Relaxed point defects in InSbSe (Pbam)

Each is one defect in a periodic cell, named by the atoms that it adds and removes. Nearby atoms may have rearranged, and its site needn't be the most stable one. Unless it was free, the lattice is the bulk crystal's, which may come from another functional.

One In vacancy (In23Sb24Se24), relaxed in r2SCAN+rVV10:
71
Lattice="-10.589 0 0 -10.589 0 -12.3203 -21.178 -16.7047 0" pbc="T T T"
Se -36.311 -14.906 -12.315
Sb -31.043 -14.811 -12.292
In -29.768 -12.255 -12.303
Se -31.074 -10.017 -12.262
Sb -27.228 -6.637 -12.306
Se -22.001 -6.554 -12.309
In -17.954 -4.12 -12.311
Sb -25.52 -10.002 -12.216
Sb -29.623 -16.24 -10.267
In -27.406 -14.538 -10.267
Se -33.44 -12.449 -10.267
Se -28.034 -11.976 -10.267
Sb -23.324 -9.813 -10.267
Sb -28.683 -8.018 -10.267
In -20.31 -6.308 -10.267
Se -24.919 -4.613 -10.267
Se -19.635 -3.725 -10.267
In -15.009 -2.037 -10.267
Sb -12.782 -0.329 -10.267
Sb -25.52 -10.002 -8.318
Se -20.485 -10.017 -8.271
Se -36.311 -14.906 -8.219
Sb -31.043 -14.811 -8.242
In -29.768 -12.255 -8.231
Se -22.001 -6.554 -8.225
Sb -16.639 -6.637 -8.228
In -12.66 -4.218 -8.21
In -17.954 -4.12 -8.223
Se -16.685 -1.784 -8.213
Sb -11.344 -1.703 -8.212
In -24.464 -12.594 -8.108
Sb -29.658 -16.239 -6.188
In -27.405 -14.577 -6.17
Se -28.011 -11.998 -6.19
In -22.001 -10.366 -6.202
Sb -18.08 -8.02 -6.18
In -20.298 -6.303 -6.186
Se -14.332 -4.617 -6.155
Se -19.635 -3.726 -6.174
In -15.014 -2.047 -6.154
Sb -12.788 -0.341 -6.154
Se -22.718 -12.951 -6.142
Sb -24.25 -8.689 -6.128
Se -25.737 -14.878 -4.107
Sb -31.026 -14.839 -4.107
In -24.4 -12.575 -4.107
In -29.645 -12.353 -4.107
Sb -25.722 -10.073 -4.107
Se -20.378 -10.072 -4.107
Se -21.951 -6.551 -4.107
Sb -16.666 -6.626 -4.107
In -12.653 -4.231 -4.107
In -17.977 -4.114 -4.107
Se -6.112 -1.781 -4.107
Sb -11.34 -1.715 -4.107
Se -22.718 -12.951 -2.072
Sb -13.661 -8.689 -2.086
Se -14.332 -4.617 -2.058
In -4.425 -2.047 -2.06
Sb -12.788 -0.341 -2.059
Sb -29.658 -16.239 -2.025
In -27.405 -14.577 -2.043
Se -17.422 -11.998 -2.023
In -22.001 -10.366 -2.012
Sb -18.08 -8.02 -2.034
In -20.298 -6.303 -2.028
Se -9.046 -3.726 -2.04
In -24.464 -12.594 -0.106
In -12.66 -4.218 -0.003
Se -6.096 -1.784 0
Sb -11.344 -1.703 -0.002
